Relaxed structures from a DFT study of these cases:
- the reaction Al* + F* + HBr(g) → AlBr* + HF(g) at a top Al atom (originally bonded to 2 O and 2 F) on amorphous Al2O3 with 7.2 F per nm²
- the reaction AlBr* + 2 F* → Al vacancy + AlF2Br(g) at a top Al atom (originally bonded to 2 O and 2 F) on amorphous Al2O3 with 7.2 F per nm²
- the reaction Al* + 3 F* → Al vacancy + AlF3(g) at a top Al atom (originally bonded to 2 O and 2 F) on amorphous Al2O3 with 7.2 F per nm²
- the reaction Al* + 3 F* + HBr(g) → Al vacancy + AlF2Br(g) + HF(g) at a top Al atom (originally bonded to 2 O and 2 F) on amorphous Al2O3 with 7.2 F per nm²
- gaseous AlF2Br
- the reaction Al* + F* + SiBr4(g) → AlBr* + SiFBr3(g) at a top Al atom (originally bonded to 2 O and 2 F) on amorphous Al2O3 with 7.2 F per nm²
- the reaction Al* + 3 F* + SiBr4(g) → Al vacancy + AlF2Br(g) + SiFBr3(g) at a top Al atom (originally bonded to 2 O and 2 F) on amorphous Al2O3 with 7.2 F per nm²
- a top Al atom (originally bonded to 2 O and 2 F) carrying 1 Br (the surface has 1 F fewer) on amorphous Al2O3 with 7.2 F per nm²

They can include metastable forms and reference structures, such as a clean host or a free molecule. Learned potentials proposed many of the starting structures, and made any amorphous part.

A slab (Al36BrF7H6O53), relaxed in r2SCAN+rVV10 with the first 52 atoms held:
103
Lattice="10.3634 0 0 -0.0736 10.699 0 0 0 30" pbc="T T F"
H 0.559 4.656 6
H 9.607 0.713 6.199
H 5.632 10.403 6.731
O 0.467 5.129 6.829
O 9.748 10.666 6.761
H 9.216 6.821 7.071
O 5.081 10.394 7.52
H 5.85 3.325 7.611
H 1.074 0.032 7.696
O 8.667 6.339 7.703
O 9.895 2.857 7.856
O 7.309 9.059 7.923
O 7.394 1.112 8.008
O 5.21 2.731 8.013
O 2.407 3.369 8.13
Al 9.449 4.684 8.081
Al 1.776 5.05 8.104
O 2.843 6.349 8.106
Al 8.641 10.293 8.097
O 1.708 0.529 8.281
Al 1.059 2.227 8.485
Al 5.694 1.061 8.626
O 7.882 4.029 8.639
O 9.609 8.793 8.656
Al 8.473 2.212 8.85
Al 5.698 9.097 8.78
Al 8.071 7.672 8.858
O 3.776 9.044 9.201
Al 3.864 3.176 9.336
O 0.419 4.942 9.326
O 9.387 0.712 9.424
Al 3.141 7.388 9.432
O 4.031 1.361 9.509
O 6.329 7.542 9.528
Al 2.936 10.63 9.5
O 5.972 10.427 9.972
Al 6.879 4.149 10.114
O 0.801 2.328 10.245
O 5.134 4.168 10.174
Al 10.305 8.272 10.16
O 1.593 7.613 10.329
O 9.011 7.104 10.36
O 7.605 2.534 10.503
O 2.728 4.054 10.619
Al 0.226 0.58 10.739
O 4.096 6.629 10.674
Al 0.954 4.024 10.781
O 1.936 10.629 10.955
O 7.274 5.504 11.122
Al 5.875 6.843 11.183
O 9.971 9.604 11.252
Al 4.009 4.947 11.604
Al 8.889 5.875 11.675
Al 5.937 10.173 11.752
O 10.038 4.471 11.919
Al 8.135 1.819 12.042
Al 1.955 7.294 12.015
O 9.869 1.353 12.2
O 6.325 8.417 12.207
O 7.248 0.426 12.428
O 2.379 5.713 12.441
O 5.292 5.859 12.553
Al 2.596 10.454 12.645
O 0.312 7.492 12.704
O 4.422 10.518 12.81
Al 10.047 9.195 12.938
O 2.363 1.615 13.041
O 2.754 8.545 12.966
O 7.992 3.115 13.244
O 3.837 4 13.273
Al 0.677 1.357 13.517
O 8.695 5.851 13.498
O 0.904 10.301 13.597
Al 9.605 4.121 13.777
Al 7.056 8.462 13.884
O 8.821 8.546 13.969
Al 3.602 2.433 14.062
Al 2.423 4.965 14.069
O 5.329 1.93 14.289
Al 5.202 5.762 14.252
Al 10.103 6.834 14.322
O 0.668 5.246 14.389
Al 6.8 2.881 14.55
Al 4.962 0.123 14.611
O 10.34 2.539 14.56
Al 2.92 7.928 14.61
O 6.506 6.983 14.739
O 6.448 9.898 14.737
O 3.547 6.289 14.808
O 6.246 4.531 14.993
F 3.379 0.826 15.106
Al 7.717 5.659 15.081
F 2.606 3.47 15.198
F 1.246 7.766 15.159
F 3.924 9.127 15.29
O 8.715 4.226 15.477
O 7.736 1.76 15.678
F 9.053 6.713 15.795
Al 9.271 2.652 15.995
Al 7.172 0.137 16.111
F 5.495 0.444 16.488
F 9.946 2.334 17.453
Br 8.435 9.745 17.528

A slab (Al36BrF7H6O53), relaxed in r2SCAN+rVV10 with the first 52 atoms held:
103
Lattice="10.3634 0 0 -0.0736 10.699 0 0 0 30" pbc="T T F"
H 0.559 4.656 6
H 9.607 0.713 6.199
H 5.632 10.403 6.731
O 0.467 5.129 6.829
O 9.748 10.666 6.761
H 9.216 6.821 7.071
O 5.081 10.394 7.52
H 5.85 3.325 7.611
H 1.074 0.032 7.696
O 8.667 6.339 7.703
O 9.895 2.857 7.856
O 7.309 9.059 7.923
O 7.394 1.112 8.008
O 5.21 2.731 8.013
O 2.407 3.369 8.13
Al 9.449 4.684 8.081
Al 1.776 5.05 8.104
O 2.843 6.349 8.106
Al 8.641 10.293 8.097
O 1.708 0.529 8.281
Al 1.059 2.227 8.485
Al 5.694 1.061 8.626
O 7.882 4.029 8.639
O 9.609 8.793 8.656
Al 8.473 2.212 8.85
Al 5.698 9.097 8.78
Al 8.071 7.672 8.858
O 3.776 9.044 9.201
Al 3.864 3.176 9.336
O 0.419 4.942 9.326
O 9.387 0.712 9.424
Al 3.141 7.388 9.432
O 4.031 1.361 9.509
O 6.329 7.542 9.528
Al 2.936 10.63 9.5
O 5.972 10.427 9.972
Al 6.879 4.149 10.114
O 0.801 2.328 10.245
O 5.134 4.168 10.174
Al 10.305 8.272 10.16
O 1.593 7.613 10.329
O 9.011 7.104 10.36
O 7.605 2.534 10.503
O 2.728 4.054 10.619
Al 0.226 0.58 10.739
O 4.096 6.629 10.674
Al 0.954 4.024 10.781
O 1.936 10.629 10.955
O 7.274 5.504 11.122
Al 5.875 6.843 11.183
O 9.971 9.604 11.252
Al 4.009 4.947 11.604
Al 5.907 10.123 11.649
Al 8.89 5.891 11.679
O 10.034 4.493 11.903
Al 1.99 7.335 12.037
Al 8.093 1.86 12.082
O 9.794 1.28 12.245
O 6.337 8.456 12.199
O 2.368 5.737 12.418
O 6.951 0.589 12.541
O 5.287 5.871 12.578
O 4.434 10.58 12.574
O 0.322 7.495 12.701
Al 2.588 10.453 12.691
Al 10.048 9.175 12.932
O 2.825 8.541 13.038
O 8.03 3.182 13.237
O 3.72 3.945 13.182
O 2.311 1.521 13.267
O 8.7 5.896 13.498
O 0.944 10.206 13.553
Al 0.545 1.231 13.687
Al 9.626 4.15 13.746
Al 5.525 0.53 13.934
Al 7.029 8.545 13.897
O 8.77 8.581 13.92
Al 2.428 4.946 14.033
O 5.482 2.276 14.116
Al 3.63 2.439 14.098
Al 5.191 5.907 14.29
Al 10.146 6.819 14.319
O 0.675 5.24 14.381
O 0 2.651 14.548
Al 6.929 3.135 14.65
O 6.49 7.112 14.75
Al 2.872 7.923 14.716
O 3.508 6.262 14.796
O 6.539 10.068 14.768
F 3.985 0.737 14.947
F 9.463 0.278 14.982
O 6.231 4.712 15.067
Al 7.717 5.789 15.089
F 1.162 7.738 15.167
F 2.712 3.475 15.259
O 8.635 4.269 15.443
F 3.719 8.915 15.708
Al 7.904 0.13 15.764
O 7.699 1.897 15.754
F 9.069 6.768 15.789
Al 9.306 2.736 15.995
F 10.006 2.418 17.438
Br 8.049 9.756 17.713

A slab (Al36BrF7H6O53), relaxed in r2SCAN+rVV10 with the first 52 atoms held:
103
Lattice="10.3634 0 0 -0.0736 10.699 0 0 0 30" pbc="T T F"
H 0.559 4.656 6
H 9.607 0.713 6.199
H 5.632 10.403 6.731
O 0.467 5.129 6.829
O 9.748 10.666 6.761
H 9.216 6.821 7.071
O 5.081 10.394 7.52
H 5.85 3.325 7.611
H 1.074 0.032 7.696
O 8.667 6.339 7.703
O 9.895 2.857 7.856
O 7.309 9.059 7.923
O 7.394 1.112 8.008
O 5.21 2.731 8.013
O 2.407 3.369 8.13
Al 9.449 4.684 8.081
Al 1.776 5.05 8.104
O 2.843 6.349 8.106
Al 8.641 10.293 8.097
O 1.708 0.529 8.281
Al 1.059 2.227 8.485
Al 5.694 1.061 8.626
O 7.882 4.029 8.639
O 9.609 8.793 8.656
Al 8.473 2.212 8.85
Al 5.698 9.097 8.78
Al 8.071 7.672 8.858
O 3.776 9.044 9.201
Al 3.864 3.176 9.336
O 0.419 4.942 9.326
O 9.387 0.712 9.424
Al 3.141 7.388 9.432
O 4.031 1.361 9.509
O 6.329 7.542 9.528
Al 2.936 10.63 9.5
O 5.972 10.427 9.972
Al 6.879 4.149 10.114
O 0.801 2.328 10.245
O 5.134 4.168 10.174
Al 10.305 8.272 10.16
O 1.593 7.613 10.329
O 9.011 7.104 10.36
O 7.605 2.534 10.503
O 2.728 4.054 10.619
Al 0.226 0.58 10.739
O 4.096 6.629 10.674
Al 0.954 4.024 10.781
O 1.936 10.629 10.955
O 7.274 5.504 11.122
Al 5.875 6.843 11.183
O 9.971 9.604 11.252
Al 4.009 4.947 11.604
Al 5.907 10.106 11.645
Al 8.89 5.884 11.682
O 10.033 4.478 11.908
Al 1.985 7.343 12.04
Al 8.079 1.848 12.079
O 9.797 1.3 12.23
O 6.325 8.454 12.214
O 2.364 5.746 12.42
O 6.957 0.56 12.55
O 5.285 5.877 12.578
O 4.433 10.577 12.557
O 0.325 7.502 12.716
Al 2.597 10.453 12.688
Al 10.044 9.185 12.939
O 2.79 8.567 13.052
O 2.35 1.557 13.185
O 8.017 3.174 13.218
O 3.726 3.96 13.178
O 8.702 5.889 13.497
Al 0.629 1.313 13.587
O 0.899 10.27 13.585
Al 9.598 4.112 13.765
Al 5.528 0.529 13.916
Al 7.023 8.587 13.93
O 8.752 8.611 13.891
Al 2.431 4.948 14.031
O 5.487 2.275 14.093
Al 3.654 2.451 14.081
Al 5.193 5.93 14.29
Al 10.153 6.785 14.316
O 0.668 5.191 14.377
O 10.299 2.543 14.585
Al 6.93 3.145 14.645
Al 2.858 7.93 14.731
O 3.505 6.274 14.791
O 6.5 7.122 14.758
O 6.457 10.063 14.832
F 3.951 0.755 14.904
O 6.215 4.719 15.055
Al 7.713 5.776 15.082
F 2.697 3.457 15.235
F 1.155 7.705 15.172
O 8.604 4.221 15.409
O 7.641 1.889 15.747
F 3.681 8.939 15.718
F 9.071 6.747 15.781
Al 9.255 2.666 16.053
Al 7.376 0.187 16.221
Br 9.532 10.352 16.531
F 9.907 2.781 17.549
F 6.44 0.016 17.557

A slab (Al35F5H6O53), relaxed in r2SCAN+rVV10 with the first 52 atoms held:
99
Lattice="10.3634 0 0 -0.0736 10.699 0 0 0 30" pbc="T T F"
H 0.559 4.656 6
H 9.607 0.713 6.199
H 5.632 10.403 6.731
O 0.467 5.129 6.829
O 9.748 10.666 6.761
H 9.216 6.821 7.071
O 5.081 10.394 7.52
H 5.85 3.325 7.611
H 1.074 0.032 7.696
O 8.667 6.339 7.703
O 9.895 2.857 7.856
O 7.309 9.059 7.923
O 7.394 1.112 8.008
O 5.21 2.731 8.013
O 2.407 3.369 8.13
Al 9.449 4.684 8.081
Al 1.776 5.05 8.104
O 2.843 6.349 8.106
Al 8.641 10.293 8.097
O 1.708 0.529 8.281
Al 1.059 2.227 8.485
Al 5.694 1.061 8.626
O 7.882 4.029 8.639
O 9.609 8.793 8.656
Al 8.473 2.212 8.85
Al 5.698 9.097 8.78
Al 8.071 7.672 8.858
O 3.776 9.044 9.201
Al 3.864 3.176 9.336
O 0.419 4.942 9.326
O 9.387 0.712 9.424
Al 3.141 7.388 9.432
O 4.031 1.361 9.509
O 6.329 7.542 9.528
Al 2.936 10.63 9.5
O 5.972 10.427 9.972
Al 6.879 4.149 10.114
O 0.801 2.328 10.245
O 5.134 4.168 10.174
Al 10.305 8.272 10.16
O 1.593 7.613 10.329
O 9.011 7.104 10.36
O 7.605 2.534 10.503
O 2.728 4.054 10.619
Al 0.226 0.58 10.739
O 4.096 6.629 10.674
Al 0.954 4.024 10.781
O 1.936 10.629 10.955
O 7.274 5.504 11.122
Al 5.875 6.843 11.183
O 9.971 9.604 11.252
Al 4.009 4.947 11.604
Al 8.883 5.9 11.688
Al 5.903 10.196 11.751
O 10.07 4.534 11.946
Al 2.014 7.256 12.044
Al 8.164 1.921 12.065
O 9.865 1.373 12.213
O 6.33 8.443 12.156
O 4.401 0.178 12.36
O 7.167 0.557 12.559
O 4.657 3.432 12.612
O 2.491 5.647 12.578
O 5.208 5.94 12.643
Al 2.566 10.403 12.627
O 0.351 7.497 12.706
Al 10.061 9.198 12.928
O 2.787 8.589 12.971
O 7.783 3.298 13.092
O 2.447 1.486 13.236
Al 4.166 1.826 13.163
O 8.624 5.917 13.49
Al 0.695 1.397 13.57
O 0.873 10.315 13.586
Al 6.113 3.455 13.718
Al 9.58 4.244 13.825
Al 7.013 8.505 13.902
O 8.811 8.548 13.933
O 5.517 1.881 14.328
Al 2.242 5.287 14.303
Al 6.81 0.664 14.439
O 0.027 2.722 14.448
Al 5.112 6.153 14.359
Al 9.933 6.989 14.358
O 0.533 5.445 14.501
O 6.163 9.786 14.587
Al 2.72 8.244 14.734
F 3.002 3.895 14.791
O 6.522 7.092 14.825
O 6.029 4.73 14.912
O 3.431 6.61 14.883
Al 7.623 5.646 15.101
O 8.171 1.273 15.235
F 1.029 7.924 15.17
O 8.6 4.208 15.418
F 3.227 9.587 15.52
Al 9.134 2.555 15.811
F 8.911 6.739 15.83
F 9.842 2.394 17.291
